Relaxed structures: P63mc ZnS(10-10) [4H polytype] on Fdd2 Au2O3(100)

1 cell of ZnS(10-10) on 2 of Au2O3(100), with [1-210] along [001]; the film is strained by +3.5% and +1.3% in the plane and −1.7% along its normal. The learned potential PET-MAD placed the film on the substrate, for up to three pairs of terminations. DFT then relaxed up to 6 Å on each side of the interface, with the rest of the substrate held and the rest of the film rigid, and the same atoms of each slab alone.

The interface (36 Au, 54 O, 24 S and 24 Zn atoms), relaxed in r2SCAN+rVV10:
138
Lattice="3.8468 0 0 0 12.8618 0 0 0 56" pbc="T T F"
Au 0.399 2.209 7.204
Au 2.323 8.64 7.204
O 0.624 4.189 7.415
O 2.548 10.619 7.415
O 0.195 0.242 7.556
O 2.118 6.673 7.556
O 2.32 2.204 7.752
O 0.397 8.634 7.752
Au 1.961 3.916 8.879
Au 0.037 10.347 8.879
Au 2.762 0.557 9.013
Au 0.838 6.988 9.013
O 1.444 5.416 10.073
O 3.367 11.847 10.073
O 3.188 3.251 10.303
O 1.264 9.681 10.303
O 1.397 1.06 10.487
O 3.32 7.491 10.487
Au 2.844 5.862 11.535
Au 0.921 12.293 11.535
Au 1.911 2.636 11.668
Au 3.835 9.067 11.668
O 2.405 4.274 12.724
O 0.482 10.705 12.724
O 2.184 0 12.916
O 0.26 6.431 12.916
O 0.482 2.157 13.107
O 2.405 8.588 13.107
Au 3.825 3.803 14.15
Au 1.902 10.234 14.15
Au 0.94 0.588 14.317
Au 2.864 7.019 14.317
O 3.367 5.372 15.359
O 1.444 11.803 15.359
O 1.222 3.215 15.551
O 3.146 9.646 15.551
O 3.367 1.058 15.743
O 1.444 7.489 15.743
Au 0.94 5.843 16.785
Au 2.864 12.274 16.785
Au 3.825 2.628 16.952
Au 1.902 9.059 16.952
O 0.482 4.274 17.995
O 2.405 10.705 17.995
O 0.26 0 18.187
O 2.184 6.431 18.187
O 2.405 2.157 18.378
O 0.482 8.588 18.378
Au 1.902 3.803 19.421
Au 3.825 10.234 19.421
Au 2.864 0.588 19.588
Au 0.94 7.019 19.588
O 1.444 5.372 20.63
O 3.367 11.803 20.63
O 3.146 3.215 20.822
O 1.222 9.646 20.822
O 1.444 1.058 21.014
O 3.367 7.489 21.014
Au 2.864 5.843 22.056
Au 0.94 12.274 22.056
Au 1.902 2.628 22.223
Au 3.825 9.059 22.223
O 2.405 4.274 23.266
O 0.482 10.705 23.266
O 2.184 0 23.458
O 0.26 6.431 23.458
O 0.482 2.157 23.649
O 2.405 8.588 23.649
Au 3.837 3.827 24.662
Au 1.888 10.209 24.707
Au 0.944 0.558 24.84
Au 2.883 7.037 24.879
O 3.385 5.417 25.892
O 1.457 11.778 25.885
O 1.16 3.225 26.091
O 3.135 9.563 26.081
O 3.349 0.991 26.2
O 1.547 7.411 26.493
Au 2.981 12.237 27.294
Au 3.65 2.581 27.356
Au 0.76 5.833 27.475
Au 2.043 9.002 27.609
O 3.822 4.268 28.382
O 0.699 12.729 28.351
O 2.603 10.671 28.513
O 2.579 2.063 29.087
O 1.792 6 29.241
O 0.856 8.582 29.253
Zn 0.646 1.287 29.646
Au 2.274 4.036 29.657
Au 0.152 10.371 29.981
Zn 1.161 7.168 30.642
S 3.306 12.435 30.887
S 0.799 3.187 31.226
S 1.27 9.992 31.965
Zn 1.395 12.309 32.12
S 3.156 6.824 32.164
Zn 3.224 9.005 32.774
Zn 1.343 3.02 33.469
S 1.307 0.654 33.977
S 3.224 3.779 34.631
Zn 3.187 6.131 34.559
S 3.156 10.159 34.797
Zn 3.228 12.523 34.791
S 1.254 6.956 35.765
Zn 1.25 9.332 35.771
S 3.174 0.522 36.905
Zn 3.174 2.899 36.896
S 1.251 3.742 37.949
Zn 1.254 6.119 37.946
S 1.25 10.174 37.951
Zn 1.25 12.549 37.955
S 3.177 6.956 38.998
Zn 3.173 9.332 39.003
S 1.251 0.522 40.138
Zn 1.25 2.899 40.129
S 3.174 3.742 41.182
Zn 3.177 6.119 41.179
S 3.174 10.174 41.184
Zn 3.174 12.549 41.188
S 1.254 6.956 42.23
Zn 1.25 9.332 42.236
S 3.174 0.522 43.37
Zn 3.174 2.899 43.361
S 1.251 3.725 44.396
Zn 1.252 6.094 44.408
S 1.25 10.163 44.429
Zn 1.251 12.541 44.387
Zn 3.173 9.206 45.38
S 3.175 6.89 45.486
S 1.251 0.524 46.614
Zn 1.251 3.179 46.683
Zn 3.173 12.31 47.106
S 3.172 10.096 47.656
S 3.174 3.667 47.769
Zn 3.175 5.972 47.783
Zn 1.248 8.897 48.152
S 1.252 6.827 48.789

The strained slab of P63mc ZnS(10-10) [4H polytype] alone (24 S and 24 Zn atoms), relaxed in r2SCAN+rVV10:
48
Lattice="3.8468 0 0 0 12.8618 0 0 0 32" pbc="T T F"
S 3.181 0.405 6.769
Zn 3.183 2.474 7.423
S 1.258 10.111 7.792
Zn 1.258 12.415 7.775
S 1.259 3.666 7.913
Zn 1.26 5.882 8.449
S 3.184 6.959 8.943
Zn 3.182 9.628 8.88
S 1.26 0.475 10.084
Zn 1.26 2.783 10.199
S 3.184 3.75 11.143
Zn 3.187 6.139 11.173
S 3.183 10.167 11.172
Zn 3.183 12.533 11.153
S 1.263 6.97 12.2
Zn 1.26 9.346 12.206
S 3.184 0.537 13.34
Zn 3.183 2.914 13.331
S 1.26 3.756 14.384
Zn 1.263 6.133 14.381
S 1.26 10.188 14.386
Zn 1.26 12.563 14.39
S 3.187 6.97 15.433
Zn 3.183 9.346 15.438
S 1.26 0.537 16.573
Zn 1.26 2.914 16.564
S 3.184 3.756 17.617
Zn 3.187 6.133 17.614
S 3.183 10.188 17.619
Zn 3.183 12.563 17.623
S 1.263 6.97 18.665
Zn 1.26 9.346 18.671
S 3.184 0.537 19.806
Zn 3.183 2.914 19.796
S 1.26 3.739 20.831
Zn 1.261 6.108 20.843
Zn 1.26 12.556 20.822
S 1.26 10.177 20.864
Zn 3.183 9.221 21.814
S 3.185 6.905 21.921
S 1.26 0.538 23.049
Zn 1.261 3.193 23.118
Zn 3.183 12.324 23.541
S 3.181 10.11 24.091
S 3.184 3.682 24.204
Zn 3.184 5.986 24.218
Zn 1.257 8.911 24.587
S 1.261 6.841 25.224
